Relaxed structures from a DFT study of randomly placed Ta vacancies in TaN (P-6m2); 11.8 per 100 lattice sites, or 24% of the Ta sites

They can include metastable forms, forms that only their symmetry keeps from distorting, and reference structures, such as a clean host or a free molecule. Many lattices were held, and may come from another functional. Learned potentials proposed many of the starting structures, and made any amorphous part.

A periodic cell (102 N and 78 Ta atoms), relaxed in PBEsol with the lattice free:
180
Lattice="8.8874 0.1268 -8.2805 5.9319 10.0925 5.3789 7.3136 -7.6418 8.2976" pbc="T T T"
N 10.258 1.019 -6.851
Ta 8.886 0.246 -5.47
N 11.756 -1.523 -4.153
N 8.87 -1.578 -4.115
N 10.367 0.818 -3.99
N 7.412 0.887 -4.02
N 8.954 3.313 -3.972
N 11.872 3.438 -4.008
Ta 11.95 5.27 -3.006
Ta 13.428 7.764 -2.922
Ta 10.372 -2.418 -2.724
Ta 8.853 0.034 -2.697
Ta 5.957 0.063 -2.707
Ta 11.761 0.044 -2.556
Ta 7.447 2.712 -2.585
Ta 10.343 2.651 -2.583
Ta 13.31 2.669 -2.591
N 14.761 -1.791 -1.624
N 14.961 3.57 -1.541
N 11.846 3.725 -1.535
N 13.416 6.053 -1.532
N 10.686 6.174 -1.528
N 11.907 8.585 -1.494
N 14.864 8.6 -1.506
N 6.021 -1.651 -1.367
N 4.519 0.901 -1.388
N 10.26 0.854 -1.384
N 13.341 0.88 -1.377
N 8.87 3.194 -1.425
N 13.273 -4.236 -1.307
N 11.69 -1.665 -1.324
N 8.842 -1.593 -1.261
N 7.381 0.803 -1.346
N 5.866 3.355 -1.249
Ta 14.855 5.162 -0.158
Ta 13.162 -2.441 -0.116
Ta 16.112 -2.349 -0.06
Ta 16.297 2.643 -0.125
Ta 10.334 7.727 -0.111
Ta 13.37 7.723 -0.133
Ta 16.285 7.711 -0.13
Ta 11.782 -4.989 0.046
Ta 0.063 0.048 0.011
Ta 11.757 5.211 -0.027
Ta 14.724 -4.943 0.133
Ta 10.328 -2.438 0.077
Ta 5.858 -0.066 0.059
Ta 8.843 0.221 0.067
Ta 4.487 2.499 0.059
Ta 7.34 -2.523 0.214
Ta 14.433 0.484 0.342
N 14.543 -1.318 0.852
N 7.036 5.919 1.063
N 16.289 -3.984 1.207
N 13.433 6.014 1.176
N 16.314 5.988 1.246
N 10.464 6.161 1.167
N 11.861 8.53 1.245
N 13.193 -4.05 1.303
N 17.525 -1.609 1.283
N 16.149 1.096 1.312
N 2.984 3.311 1.287
N 8.559 3.286 1.303
N 17.738 3.448 1.256
N 14.882 3.546 1.264
N 11.63 3.624 1.253
N 14.745 -6.719 1.405
N 5.76 -1.618 1.366
N 8.879 -1.562 1.354
N 9.042 8.403 1.397
N 10.299 -4.218 1.487
N 2.909 -1.703 1.506
N 11.69 -1.66 1.49
N 7.299 0.678 1.502
N 4.449 0.915 1.481
N 5.665 3.35 1.488
N 13.068 1.042 1.609
N 10.135 0.944 1.697
Ta 10.122 2.877 2.304
Ta 13.07 2.866 2.276
Ta 7.393 7.517 2.371
Ta 17.608 0.078 2.492
Ta 7.274 2.535 2.505
Ta 5.838 5.151 2.515
Ta 17.802 5.152 2.627
Ta 8.882 10.102 2.613
Ta 2.829 0.008 2.711
Ta 16.235 2.621 2.705
Ta 19.2 2.638 2.651
Ta 14.83 5.185 2.654
Ta 13.364 7.578 2.69
Ta 13.317 -7.432 2.821
Ta 12.033 -4.861 2.809
Ta 4.395 -2.536 2.762
Ta 10.272 -2.501 2.828
Ta 5.809 -0.061 2.813
Ta 11.699 -0.038 2.783
Ta 4.213 2.593 2.831
Ta 10.408 7.426 2.8
Ta 8.794 -0.116 2.879
Ta 8.791 -5.18 2.977
Ta 16.695 -2.954 3.027
N 15.168 -1.922 3.147
N 11.807 2.679 3.789
N 8.809 8.373 3.813
N 17.876 -1.486 3.933
N 10.329 5.816 3.885
N 19.236 0.927 3.986
N 16.475 1.052 4.037
N 8.869 3.226 4.022
N 14.687 3.39 3.989
N 17.728 3.459 4.027
N 20.698 3.477 4.023
N 16.272 5.948 4.034
N 4.597 5.998 4.044
N 7.36 5.998 3.975
N 6.006 8.456 3.974
N 7.233 -4.424 4.098
N 10.411 -4.219 4.137
N 5.904 -1.661 4.057
N 5.889 3.368 4.06
N 13.525 6.055 4.09
N 11.903 -6.592 4.24
N 11.599 -1.71 4.244
N 7.311 0.748 4.166
N 4.342 0.827 4.23
N 13.224 -4.047 4.336
Ta 13.705 -2.035 4.345
N 8.887 -1.763 4.268
N 13.15 0.237 4.291
N 10.243 0.532 4.325
Ta 9.101 5.153 5.119
Ta 7.231 -2.654 5.317
Ta 13.272 2.144 5.285
Ta 10.378 2.367 5.328
Ta 6.026 5.118 5.343
Ta 7.611 7.696 5.312
Ta 17.747 0.044 5.375
Ta 7.4 2.499 5.394
Ta 19.224 2.609 5.414
Ta 5.83 -5.078 5.502
Ta 14.722 5.052 5.459
Ta 11.842 -5.004 5.599
Ta 10.256 -2.667 5.649
Ta 5.847 -0.133 5.609
Ta 16.296 2.454 5.607
Ta 8.765 -0.112 5.707
Ta 11.745 -0.188 5.786
N 14.376 -1.89 6.112
N 8.931 3.274 6.747
N 14.592 3.326 6.686
N 7.465 5.939 6.7
N 8.718 -1.967 6.841
N 10.247 0.827 6.796
N 13.226 0.828 6.785
N 7.188 0.896 6.847
N 16.457 0.886 6.755
N 11.827 3.106 6.782
N 17.837 3.511 6.804
N 10.299 5.812 6.79
N 8.78 -6.808 6.918
N 7.199 -4.223 6.949
N 13.411 5.807 6.859
N 10.372 -4.254 7.077
N 11.565 -1.832 7.063
Ta 13.437 -2.387 7.664
Ta 11.827 4.921 7.933
Ta 13.34 2.313 8.102
Ta 8.893 4.995 8.085
Ta 10.327 2.272 8.165
Ta 8.781 -5.179 8.277
Ta 10.233 -2.51 8.587
N 10.385 5.717 9.404
N 14.748 3.194 9.489
N 11.806 3.275 9.477
N 13.241 0.895 9.634
N 11.598 -1.715 9.737
N 10.204 0.826 9.651
Ta 11.784 0.004 10.796
Ta 13.338 2.564 10.898

A periodic cell (102 N and 78 Ta atoms), relaxed in PBEsol with the lattice free:
180
Lattice="5.7983 -10.161 2.6835 5.9281 -0.0165 -11.0586 10.2548 7.7143 5.4795" pbc="T T T"
N 7.482 0.979 -9.821
Ta 10.223 -7.604 -8.356
Ta 8.64 -5.006 -8.378
Ta 10.114 -2.493 -8.401
Ta 11.763 -10.124 -8.278
Ta 11.58 0.255 -8.002
N 11.618 -1.664 -7.197
N 13.296 0.621 -7.131
N 11.745 -6.805 -6.962
N 13.14 -4.267 -6.965
N 10.26 -4.227 -6.972
N 8.774 -6.747 -6.932
N 7.461 -4.287 -6.886
N 5.833 -1.632 -6.924
N 8.99 -1.642 -6.854
N 11.641 3.638 -6.834
N 10.296 0.944 -6.748
N 7.467 0.963 -6.745
Ta 7.41 -2.488 -5.788
Ta 14.729 5.165 -5.77
Ta 14.642 -5.228 -5.709
Ta 14.498 -0.077 -5.678
Ta 5.894 0.107 -5.669
Ta 13.286 -7.78 -5.584
Ta 10.254 -7.656 -5.553
Ta 11.807 -5.088 -5.593
Ta 10.44 -2.459 -5.617
Ta 16.107 -2.539 -5.598
Ta 10.387 2.64 -5.616
Ta 16.101 2.576 -5.622
Ta 8.922 0.108 -5.469
Ta 8.838 -5.082 -5.448
N 16.12 0.761 -4.395
N 17.684 3.361 -4.437
N 14.989 3.667 -4.36
N 16.19 5.955 -4.427
N 10.405 -4.157 -4.296
N 7.22 -4.148 -4.345
N 8.826 -1.821 -4.319
N 17.589 -1.618 -4.267
N 19.017 0.916 -4.304
N 8.856 -6.788 -4.246
N 11.701 -6.778 -4.187
N 13.226 -4.348 -4.157
N 16.085 -4.191 -4.191
N 18.936 -4.105 -4.209
N 5.903 -1.621 -4.231
N 14.733 -1.64 -4.2
N 13.26 0.654 -4.224
N 7.285 0.915 -4.17
N 4.533 0.956 -4.169
N 10.076 -9.192 -4.058
N 14.561 -6.686 -4.108
N 11.572 -1.637 -4.114
N 10.305 1.105 -4.131
N 8.816 3.331 -4.142
N 11.526 3.65 -4.082
N 13.351 5.992 -4.109
Ta 13.144 -2.525 -3.011
Ta 15.016 5.113 -2.983
Ta 5.905 -5.088 -2.914
Ta 7.332 -2.587 -2.9
Ta 10.225 -2.612 -2.861
Ta 11.802 0.145 -2.915
Ta 14.71 0.076 -2.908
Ta 17.54 0.111 -2.878
Ta 13.149 -7.553 -2.766
Ta 11.696 -5.033 -2.821
Ta 17.575 -4.99 -2.793
Ta 16.141 -2.453 -2.803
Ta 4.307 -2.439 -2.841
Ta 19.04 -2.42 -2.841
Ta 5.923 0.064 -2.773
Ta 10.286 2.693 -2.761
Ta 10.11 -7.49 -2.744
Ta 14.628 -5.023 -2.686
Ta 11.765 5.206 -2.697
Ta 8.645 -10.047 -2.619
Ta 7.42 2.465 -2.628
N 4.386 -4.251 -1.555
N 11.668 -1.766 -1.588
N 13.249 0.601 -1.55
N 5.784 -6.751 -1.453
N 13.109 -4.099 -1.515
N 8.76 -1.986 -1.519
N 5.906 -1.7 -1.49
N 14.632 -1.675 -1.464
N 20.454 -1.541 -1.502
N 10.694 1.168 -1.535
N 14.878 3.687 -1.544
N 11.696 -6.737 -1.361
N 7.243 -4.222 -1.444
N 10.315 -4.204 -1.373
N 16.206 -4.06 -1.424
N 3.017 -1.716 -1.361
N 17.595 -1.595 -1.402
N 4.514 0.744 -1.382
N 16.116 0.795 -1.428
N 8.893 -6.862 -1.252
N 7.162 0.966 -1.316
N 11.553 3.703 -1.341
N 13.174 6.099 -1.327
N 8.852 3.231 -1.206
Ta 16.101 2.673 -0.331
Ta 7.273 -7.675 -0.202
Ta 14.707 5.187 -0.166
Ta 5.823 -5.086 -0.102
Ta 8.776 -5.113 -0.053
Ta 11.772 -4.979 -0.055
Ta 4.435 -2.567 -0.1
Ta 7.355 -2.588 -0.063
Ta 10.235 -2.496 -0.096
Ta 13.056 -2.463 -0.14
Ta 14.521 0.121 -0.15
Ta 19.09 -2.415 -0.032
Ta 3.068 0.03 -0.033
Ta 17.582 0.071 0.047
Ta 10.475 2.416 0.05
Ta 16.129 -2.505 0.107
Ta 5.887 -0.003 0.081
Ta 11.748 5.173 0.099
Ta 10.288 -7.648 0.16
Ta 7.444 2.569 0.309
N 8.679 -6.873 1.216
N 10.275 -4.203 1.242
N 2.989 -1.747 1.166
N 14.475 -1.564 1.216
N 9.885 0.994 1.193
N 16.011 1.028 1.181
N 9 3.584 1.233
N 13.295 6 1.215
N 5.816 -6.765 1.307
N 11.896 -6.665 1.293
N 4.313 -4.26 1.299
N 7.202 -4.202 1.287
N 16.161 -4.182 1.335
N 5.881 -1.822 1.306
N 11.633 -1.827 1.298
N 17.62 -1.65 1.268
N 4.464 0.594 1.342
N 13.35 0.955 1.334
N 11.709 3.485 1.339
N 14.725 3.561 1.304
N 7.169 -9.225 1.368
N 13.123 -4.092 1.351
N 8.718 -1.851 1.439
N 6.19 3.603 1.386
N 10.289 5.915 1.357
N 7.102 0.881 1.47
Ta 13.181 2.56 2.425
Ta 8.772 0.128 2.473
Ta 14.679 -4.962 2.618
Ta 14.685 0.098 2.627
Ta 7.363 -7.517 2.673
Ta 5.805 -5.051 2.688
Ta 11.686 -5.044 2.694
Ta 10.269 -2.59 2.68
Ta 13.077 -2.432 2.654
Ta 10.307 4.311 2.747
Ta 7.217 -2.606 2.848
N 13.147 -4.103 3.946
N 8.845 -1.704 3.992
N 13.247 0.936 3.98
N 11.722 3.441 4.03
N 9.032 3.621 4.031
N 11.651 -1.765 4.095
N 14.537 -1.622 4.092
N 9.98 0.829 4.134
N 10.335 6.087 4.06
N 8.605 -6.775 4.204
N 10.321 -4.217 4.172
N 17.576 -1.686 4.168
Ta 11.611 0.035 5.241
Ta 16.167 -2.513 5.271
Ta 13.163 2.592 5.311
Ta 13.117 -2.512 5.425
Ta 14.599 0.069 5.398
Ta 11.812 5.17 5.411
Ta 11.774 -5.138 5.479
N 14.615 -1.617 6.805

A periodic cell (102 N and 78 Ta atoms), relaxed in PBEsol with the lattice free:
180
Lattice="5.7923 -10.1631 2.6811 5.937 -0.0095 -11.055 10.2712 7.731 5.4733" pbc="T T T"
Ta 5.971 0.04 -10.959
N 7.479 0.981 -9.815
Ta 10.225 -7.604 -8.355
Ta 8.643 -5.008 -8.38
Ta 10.112 -2.5 -8.4
Ta 11.535 0.229 -7.993
N 11.619 -1.686 -7.188
N 13.301 0.555 -7.151
N 11.748 -6.804 -6.958
N 13.148 -4.273 -6.96
N 10.265 -4.227 -6.969
N 8.776 -6.744 -6.933
N 7.469 -4.278 -6.888
N 5.845 -1.616 -6.926
N 8.997 -1.631 -6.854
N 11.655 3.651 -6.836
N 7.479 0.975 -6.73
N 10.294 0.969 -6.737
Ta 7.419 -2.478 -5.784
Ta 14.755 5.18 -5.78
Ta 14.651 -5.227 -5.702
Ta 14.537 -0.093 -5.687
Ta 5.907 0.119 -5.657
Ta 13.288 -7.776 -5.577
Ta 11.812 -5.085 -5.588
Ta 10.441 -2.457 -5.614
Ta 16.131 -2.544 -5.595
Ta 16.126 2.589 -5.642
Ta 10.397 2.662 -5.616
Ta 10.256 -7.651 -5.55
Ta 8.931 0.12 -5.455
Ta 8.843 -5.076 -5.448
N 17.707 3.37 -4.452
N 16.138 0.773 -4.426
N 15.024 3.683 -4.374
N 16.218 5.971 -4.44
N 7.228 -4.142 -4.342
N 10.412 -4.15 -4.29
N 8.834 -1.811 -4.313
N 17.609 -1.603 -4.272
N 13.281 0.658 -4.255
N 19.038 0.928 -4.316
N 8.859 -6.783 -4.242
N 11.706 -6.773 -4.181
N 13.232 -4.337 -4.154
N 16.089 -4.176 -4.18
N 18.955 -4.092 -4.212
N 5.919 -1.61 -4.225
N 14.753 -1.629 -4.201
N 4.55 0.963 -4.16
N 10.081 -9.185 -4.052
N 14.563 -6.673 -4.099
N 11.58 -1.629 -4.116
N 7.306 0.927 -4.15
N 10.322 1.119 -4.127
N 8.829 3.346 -4.128
N 11.546 3.678 -4.088
N 13.377 6.012 -4.111
Ta 13.155 -2.511 -3.011
Ta 15.047 5.136 -2.994
Ta 5.914 -5.087 -2.916
Ta 7.341 -2.585 -2.894
Ta 10.235 -2.599 -2.857
Ta 14.735 0.095 -2.928
Ta 17.561 0.128 -2.891
Ta 11.829 0.161 -2.941
Ta 13.156 -7.543 -2.752
Ta 11.704 -5.024 -2.818
Ta 17.586 -4.969 -2.801
Ta 4.323 -2.433 -2.841
Ta 16.156 -2.433 -2.803
Ta 19.058 -2.404 -2.846
Ta 5.946 0.074 -2.756
Ta 10.319 2.714 -2.779
Ta 10.118 -7.483 -2.739
Ta 14.636 -5.007 -2.682
Ta 11.791 5.241 -2.706
Ta 8.654 -10.041 -2.616
Ta 7.432 2.474 -2.592
N 4.394 -4.255 -1.559
N 11.676 -1.749 -1.585
N 13.277 0.625 -1.579
N 14.902 3.717 -1.555
N 5.786 -6.756 -1.458
N 13.116 -4.081 -1.513
N 8.765 -1.983 -1.515
N 5.916 -1.698 -1.482
N 14.644 -1.657 -1.465
N 20.47 -1.521 -1.507
N 10.766 1.196 -1.524
N 11.704 -6.731 -1.358
N 7.248 -4.224 -1.439
N 10.318 -4.199 -1.374
N 16.217 -4.037 -1.424
N 3.021 -1.721 -1.366
N 17.613 -1.571 -1.408
N 4.522 0.755 -1.363
N 16.134 0.822 -1.442
N 11.579 3.742 -1.365
N 7.184 0.966 -1.277
N 13.198 6.131 -1.329
N 8.9 -6.859 -1.245
N 8.893 3.263 -1.207
Ta 16.126 2.701 -0.339
Ta 7.275 -7.674 -0.2
Ta 14.533 0.148 -0.164
Ta 14.74 5.218 -0.175
Ta 5.826 -5.092 -0.102
Ta 11.776 -4.967 -0.057
Ta 4.433 -2.578 -0.102
Ta 7.354 -2.589 -0.057
Ta 10.234 -2.497 -0.094
Ta 13.057 -2.442 -0.144
Ta 8.777 -5.112 -0.048
Ta 19.107 -2.388 -0.036
Ta 3.059 0.015 -0.032
Ta 17.599 0.097 0.039
Ta 10.507 2.474 -0.008
Ta 16.143 -2.476 0.105
Ta 5.869 -0.009 0.091
Ta 11.779 5.203 0.091
Ta 10.293 -7.65 0.168
Ta 7.602 2.488 0.416
N 9.437 1.204 1.006
N 8.678 -6.876 1.22
N 10.279 -4.203 1.244
N 2.977 -1.772 1.158
N 14.472 -1.534 1.207
N 16.022 1.052 1.166
N 9.042 3.715 1.247
N 13.329 6.021 1.207
N 5.813 -6.773 1.306
N 11.883 -6.648 1.275
N 4.311 -4.274 1.296
N 7.203 -4.206 1.292
N 13.12 -4.075 1.347
N 16.188 -4.144 1.335
N 5.869 -1.838 1.308
N 11.616 -1.802 1.3
N 17.639 -1.621 1.264
N 13.354 0.985 1.313
N 11.73 3.502 1.332
N 14.757 3.589 1.294
N 10.342 5.969 1.337
N 7.162 -9.229 1.368
N 8.714 -1.832 1.443
N 4.414 0.539 1.376
N 6.315 3.608 1.389
N 6.978 0.878 1.532
Ta 13.211 2.588 2.411
Ta 8.735 0.151 2.472
Ta 14.698 -4.917 2.604
Ta 13.078 -2.409 2.647
Ta 14.698 0.12 2.614
Ta 7.358 -7.526 2.673
Ta 5.802 -5.059 2.69
Ta 11.709 -5.054 2.695
Ta 10.267 -2.6 2.681
Ta 10.35 4.357 2.735
Ta 7.215 -2.612 2.854
N 13.159 -4.083 3.931
N 8.85 -1.746 4.007
N 13.265 0.945 3.964
N 11.752 3.454 4.014
N 9.067 3.639 4.012
N 11.655 -1.77 4.089
N 14.548 -1.607 4.078
N 9.987 0.822 4.074
N 10.353 6.11 4.05
N 8.601 -6.786 4.211
N 10.346 -4.244 4.175
N 17.605 -1.666 4.168
Ta 11.626 0.035 5.217
Ta 16.184 -2.492 5.261
Ta 13.18 2.596 5.297
Ta 13.129 -2.505 5.415
Ta 14.614 0.079 5.387
Ta 11.827 5.173 5.394
Ta 11.805 -5.141 5.47
N 14.624 -1.606 6.795

A periodic cell (102 N and 78 Ta atoms), relaxed in PBEsol with the lattice free:
180
Lattice="-7.3906 7.6658 5.558 -10.3302 -7.7101 -2.7003 1.3881 -7.6716 11.0134" pbc="T T T"
N -8.492 -6.61 -1.45
N -10.937 -6.32 -0.997
Ta -5.988 -5.095 -0.025
Ta -4.438 -2.558 0.038
Ta -8.961 -5.328 0.11
Ta -12.11 -5.451 0.322
N -8.843 -7.025 1.318
N -10.635 -4.276 1.25
N -8.935 -1.915 1.331
N -11.555 -1.527 1.349
N -7.407 -4.38 1.359
N -4.491 -4.271 1.385
N -3.065 -1.892 1.384
N -4.645 0.826 1.38
N -5.84 -1.64 1.506
N -10.535 -9.41 1.655
N -13.332 -4.485 1.655
N -11.935 -6.831 1.758
Ta -7.407 -2.63 2.559
Ta -14.795 0.096 2.61
Ta -11.74 0.051 2.646
Ta -10.417 -2.589 2.702
Ta -10.373 -7.757 2.797
Ta -7.428 -7.759 2.784
Ta -5.976 -5.11 2.758
Ta -4.309 -2.484 2.81
Ta -5.931 0.127 2.78
Ta -11.966 -5.132 3.019
N -8.895 -7.301 4.148
N -6.103 -6.782 4.106
N -7.217 -4.162 4.089
N -8.898 -1.913 4.092
N -5.971 -1.707 4.114
N -11.756 -1.634 4.112
N -13.232 0.847 4.085
N -10.443 0.866 4.145
N -9.065 -11.996 4.248
N -7.278 -9.365 4.162
N -10.517 -9.304 4.199
N -11.733 -6.8 4.236
N -1.542 -4.388 4.225
N -4.45 -4.324 4.17
N -10.677 -4.123 4.192
N -14.927 -1.608 4.191
N -7.34 0.791 4.173
N -11.826 3.391 4.158
N -3.078 -1.788 4.34
N -4.573 0.753 4.323
N -9.014 3.407 4.251
N -13.456 -4.54 4.379
N -5.863 3.518 4.377
Ta -8.952 -10.204 5.251
Ta -13.367 -2.544 5.344
Ta -8.901 -0.068 5.36
Ta -7.453 2.475 5.393
Ta -5.969 -5.139 5.531
Ta -7.425 -2.658 5.477
Ta -10.379 -2.591 5.475
Ta -14.747 0.03 5.49
Ta -11.84 -0.023 5.514
Ta -10.421 2.495 5.539
Ta -4.48 2.478 5.483
Ta -2.967 -5.219 5.569
Ta -4.522 -2.614 5.574
Ta -1.583 -2.581 5.634
Ta -5.995 -0.079 5.573
Ta -7.449 -7.624 5.67
Ta -3.076 -0.076 5.661
Ta -6.048 5.135 5.73
Ta -10.462 -7.739 5.78
Ta -14.957 -5.219 5.769
Ta -8.967 5.052 5.839
Ta -11.881 -5.135 5.861
Ta -16.602 -2.347 6.042
N -8.873 -6.691 6.648
N -10.092 -9.408 6.729
N -8.882 -11.906 6.848
N -7.365 -9.453 6.768
N -13.434 -4.105 6.798
N -14.695 -1.679 6.832
N -8.93 3.194 6.841
N -4.484 -9.458 6.934
N -11.65 -6.694 6.916
N -5.981 -6.693 6.927
N -1.511 -4.402 6.873
N -4.454 -4.322 6.948
N -10.382 -4.157 6.91
N -3.103 -1.808 6.862
N -11.885 -1.741 6.905
N -8.9 -1.735 6.872
N -10.412 0.789 6.931
N -7.493 0.797 6.88
N -5.976 3.228 6.867
N -2.852 -6.807 7.045
N -7.33 -4.259 7.003
N -5.974 -1.742 6.97
N -13.309 0.824 6.954
N -4.631 0.861 6.956
N -7.429 5.578 7.111
Ta -8.992 -5.229 8.03
Ta -4.458 -7.611 8.121
Ta -8.85 -10.011 8.189
Ta -7.516 2.534 8.245
Ta -7.331 -12.648 8.26
Ta -5.917 -5.144 8.342
Ta -13.389 -2.668 8.257
Ta -10.364 -2.612 8.268
Ta -7.416 -2.568 8.322
Ta -8.936 -0.022 8.283
Ta -10.351 2.516 8.337
Ta -5.941 -10.174 8.405
Ta -2.938 -5.122 8.389
Ta -0.101 -5.147 8.356
Ta -4.302 -2.483 8.377
Ta -11.874 -0.045 8.421
Ta -5.992 0.011 8.362
Ta -10.238 -12.968 8.501
Ta -1.448 -7.669 8.482
N -8.732 -11.71 9.476
N -6.193 3.497 9.514
N -5.866 -11.911 9.575
N -10.123 -9.315 9.593
N -7.468 -9.303 9.603
N -4.376 -9.266 9.553
N -3.086 -6.809 9.617
N -11.872 -1.886 9.58
N -5.847 -6.773 9.714
N 0.14 -6.8 9.651
N -11.699 -6.653 9.707
N -8.865 -6.67 9.662
N -4.452 -4.306 9.733
N -10.263 -4.184 9.674
N -7.34 -4.236 9.705
N -3.177 -1.821 9.722
N -8.9 -1.698 9.702
N -5.976 -1.646 9.734
N -10.333 0.845 9.67
N -7.498 0.839 9.702
N -1.469 -4.63 9.798
N -13.398 -4.148 9.75
N -4.851 1.022 9.8
N -13.453 -9.771 9.986
N -15.179 -6.949 10.054
Ta -10.425 -7.71 10.693
Ta -11.871 -5.125 10.808
Ta -7.462 -7.675 10.949
Ta -14.837 -5.169 10.878
Ta -8.915 -10.215 10.952
Ta -4.451 -7.697 11
Ta -8.879 -5.061 10.982
Ta -10.403 -2.526 11.049
Ta -13.264 -2.538 11.065
Ta -7.409 -2.538 11.119
Ta -8.925 0.007 11.132
Ta -7.406 2.554 11.082
Ta -5.933 -5.127 11.193
Ta -4.252 -2.475 11.196
Ta -5.914 0.054 11.214
Ta -2.947 -5.247 11.271
N -8.992 -6.757 12.244
N -5.939 -7.013 12.257
N -4.426 -4.29 12.347
N -11.828 -6.806 12.417
N -1.4 -4.796 12.434
N -10.353 -4.256 12.378
N -13.31 -4.217 12.397
N -7.506 -4.234 12.425
N -7.521 0.872 12.444
N -14.2 -8.997 12.481
N -14.771 -6.487 12.512
N -8.886 -1.69 12.507
N -5.912 -1.858 12.604
Ta -11.832 -5.105 13.735
Ta -8.888 -5.166 13.765
Ta -10.381 -2.579 13.826
Ta -4.453 -2.819 13.871
Ta -7.503 -2.669 13.92
Ta -5.597 -0.167 14.404
N -8.941 -1.848 15.244
N -6.155 -2.03 15.33
